Relaxed surfaces of BiTi4Ge4Sb3 (P4/nmm)

Miller indices refer to the conventional cell with roughly a = 3.7 Å, c = 33.2 Å. A slab's termination, or an adsorbate's site, needn't be the most stable one. Unless it was free, the lattice is the bulk crystal's, which may come from another functional.

A (001) slab (2 Bi, 8 Ge, 6 Sb and 8 Ti atoms), relaxed in r2SCAN:
24
Lattice="3.7217 0 0 0 3.7217 0 0 0 45.7792" pbc="T T F"
Bi 2.791 2.791 7.03
Ti 0.93 0.93 8.553
Ge 2.791 0.93 10.546
Ge 0.93 2.791 10.546
Ti 2.791 2.791 12.581
Sb 0.93 0.93 13.709
Sb 2.791 2.791 15.623
Ti 0.93 0.93 16.749
Ge 2.791 0.93 18.778
Ge 0.93 2.791 18.778
Ti 2.791 2.791 20.813
Sb 0.93 0.93 21.933
Sb 2.791 2.791 23.846
Ti 0.93 0.93 24.967
Ge 2.791 0.93 27.001
Ge 0.93 2.791 27.001
Ti 2.791 2.791 29.031
Sb 0.93 0.93 30.156
Sb 2.791 2.791 32.07
Ti 0.93 0.93 33.198
Ge 2.791 0.93 35.233
Ge 0.93 2.791 35.233
Ti 2.791 2.791 37.226
Bi 0.93 0.93 38.749

A (001) slab with F added as an adsorbate (8 Bi, 1 F, 32 Ge, 24 Sb and 32 Ti atoms), relaxed in r2SCAN with the first 48 atoms held:
97
Lattice="7.4434 0 0 0 7.4434 0 0 0 45.7792" pbc="T T F"
Bi 2.791 2.791 5.78
Bi 6.513 2.791 5.78
Bi 2.791 6.513 5.78
Bi 6.513 6.513 5.78
Ti 0.93 0.93 7.303
Ti 4.652 0.93 7.303
Ti 0.93 4.652 7.303
Ti 4.652 4.652 7.303
Ge 2.791 0.93 9.296
Ge 6.513 0.93 9.296
Ge 0.93 2.791 9.296
Ge 4.652 2.791 9.296
Ge 2.791 4.652 9.296
Ge 6.513 4.652 9.296
Ge 0.93 6.513 9.296
Ge 4.652 6.513 9.296
Ti 2.791 2.791 11.331
Ti 6.513 2.791 11.331
Ti 2.791 6.513 11.331
Ti 6.513 6.513 11.331
Sb 0.93 0.93 12.459
Sb 4.652 0.93 12.459
Sb 0.93 4.652 12.459
Sb 4.652 4.652 12.459
Sb 2.791 2.791 14.373
Sb 6.513 2.791 14.373
Sb 2.791 6.513 14.373
Sb 6.513 6.513 14.373
Ti 0.93 0.93 15.499
Ti 4.652 0.93 15.499
Ti 0.93 4.652 15.499
Ti 4.652 4.652 15.499
Ge 2.791 0.93 17.528
Ge 6.513 0.93 17.528
Ge 0.93 2.791 17.528
Ge 4.652 2.791 17.528
Ge 2.791 4.652 17.528
Ge 6.513 4.652 17.528
Ge 0.93 6.513 17.528
Ge 4.652 6.513 17.528
Ti 2.791 2.791 19.563
Ti 6.513 2.791 19.563
Ti 2.791 6.513 19.563
Ti 6.513 6.513 19.563
Sb 0.93 0.93 20.683
Sb 4.652 0.93 20.683
Sb 0.93 4.652 20.683
Sb 4.652 4.652 20.683
Sb 2.791 2.791 22.606
Sb 6.513 2.791 22.606
Sb 2.791 6.513 22.606
Sb 6.513 6.513 22.606
Ti 0.93 0.93 23.721
Ti 4.652 0.93 23.721
Ti 0.93 4.652 23.721
Ti 4.652 4.652 23.721
Ge 2.792 0.93 25.758
Ge 6.514 0.931 25.758
Ge 0.931 2.791 25.758
Ge 4.653 2.791 25.758
Ge 2.792 4.653 25.758
Ge 6.514 4.652 25.758
Ge 0.932 6.513 25.758
Ge 4.652 6.513 25.758
Ti 2.792 2.791 27.79
Ti 6.514 2.791 27.789
Ti 2.792 6.513 27.792
Ti 6.514 6.513 27.79
Sb 0.932 0.929 28.911
Sb 4.652 0.93 28.911
Sb 0.932 4.653 28.911
Sb 4.652 4.653 28.911
Sb 2.791 2.791 30.83
Sb 6.514 2.791 30.831
Sb 2.791 6.513 30.845
Sb 6.515 6.513 30.83
Ti 0.922 0.94 31.952
Ti 4.662 0.94 31.951
Ti 0.922 4.643 31.952
Ti 4.662 4.642 31.951
Ge 6.513 0.93 34.008
Ge 2.792 0.954 33.971
Ge 0.932 2.791 34.013
Ge 4.65 2.791 34.003
Ge 2.792 4.628 33.971
Ge 6.513 4.653 34.008
Ge 0.908 6.513 33.97
Ge 4.679 6.513 33.97
Ti 2.793 6.513 35.831
Ti 2.803 2.791 36.01
Ti 6.496 2.791 36.04
Ti 6.524 6.513 36.008
Bi 1.081 0.786 37.647
Bi 4.515 0.783 37.649
Bi 1.081 4.796 37.647
Bi 4.515 4.8 37.649
F 6.516 2.791 37.931

A (001) slab with F added as an adsorbate (8 Bi, 1 F, 32 Ge, 24 Sb and 32 Ti atoms), relaxed in r2SCAN with the first 48 atoms held:
97
Lattice="7.4434 0 0 0 7.4434 0 0 0 45.7792" pbc="T T F"
Bi 2.791 2.791 5.78
Bi 6.513 2.791 5.78
Bi 2.791 6.513 5.78
Bi 6.513 6.513 5.78
Ti 0.93 0.93 7.303
Ti 4.652 0.93 7.303
Ti 0.93 4.652 7.303
Ti 4.652 4.652 7.303
Ge 2.791 0.93 9.296
Ge 6.513 0.93 9.296
Ge 0.93 2.791 9.296
Ge 4.652 2.791 9.296
Ge 2.791 4.652 9.296
Ge 6.513 4.652 9.296
Ge 0.93 6.513 9.296
Ge 4.652 6.513 9.296
Ti 2.791 2.791 11.331
Ti 6.513 2.791 11.331
Ti 2.791 6.513 11.331
Ti 6.513 6.513 11.331
Sb 0.93 0.93 12.459
Sb 4.652 0.93 12.459
Sb 0.93 4.652 12.459
Sb 4.652 4.652 12.459
Sb 2.791 2.791 14.373
Sb 6.513 2.791 14.373
Sb 2.791 6.513 14.373
Sb 6.513 6.513 14.373
Ti 0.93 0.93 15.499
Ti 4.652 0.93 15.499
Ti 0.93 4.652 15.499
Ti 4.652 4.652 15.499
Ge 2.791 0.93 17.528
Ge 6.513 0.93 17.528
Ge 0.93 2.791 17.528
Ge 4.652 2.791 17.528
Ge 2.791 4.652 17.528
Ge 6.513 4.652 17.528
Ge 0.93 6.513 17.528
Ge 4.652 6.513 17.528
Ti 2.791 2.791 19.563
Ti 6.513 2.791 19.563
Ti 2.791 6.513 19.563
Ti 6.513 6.513 19.563
Sb 0.93 0.93 20.683
Sb 4.652 0.93 20.683
Sb 0.93 4.652 20.683
Sb 4.652 4.652 20.683
Sb 2.791 2.791 22.606
Sb 6.513 2.791 22.606
Sb 2.791 6.513 22.606
Sb 6.513 6.513 22.606
Ti 0.93 0.93 23.721
Ti 4.652 0.93 23.72
Ti 0.93 4.652 23.72
Ti 4.652 4.652 23.721
Ge 2.792 0.93 25.757
Ge 6.512 0.93 25.757
Ge 0.93 2.792 25.757
Ge 4.652 2.791 25.757
Ge 2.791 4.652 25.757
Ge 6.513 4.652 25.757
Ge 0.93 6.512 25.757
Ge 4.652 6.513 25.757
Ti 2.791 2.791 27.788
Ti 6.513 2.791 27.788
Ti 2.791 6.513 27.788
Ti 6.513 6.513 27.788
Sb 0.93 0.93 28.908
Sb 4.652 0.93 28.916
Sb 0.93 4.652 28.916
Sb 4.652 4.652 28.904
Sb 2.791 2.791 30.833
Sb 6.514 2.791 30.833
Sb 2.791 6.514 30.833
Sb 6.514 6.514 30.833
Ti 4.652 4.652 31.945
Ti 0.93 0.93 31.955
Ti 4.652 0.93 31.97
Ti 0.93 4.652 31.97
Ge 2.785 0.93 33.983
Ge 6.519 0.93 33.983
Ge 0.93 2.785 33.983
Ge 4.652 2.802 33.981
Ge 2.802 4.652 33.981
Ge 6.502 4.652 33.981
Ge 0.93 6.519 33.983
Ge 4.652 6.502 33.981
Ti 2.836 2.836 36.014
Ti 6.468 2.836 36.014
Ti 2.836 6.468 36.014
Ti 6.468 6.468 36.014
Bi 0.93 0.93 37.004
Bi 4.652 0.93 37.21
Bi 0.93 4.652 37.21
Bi 4.652 4.652 37.552
F 0.93 0.93 39.066
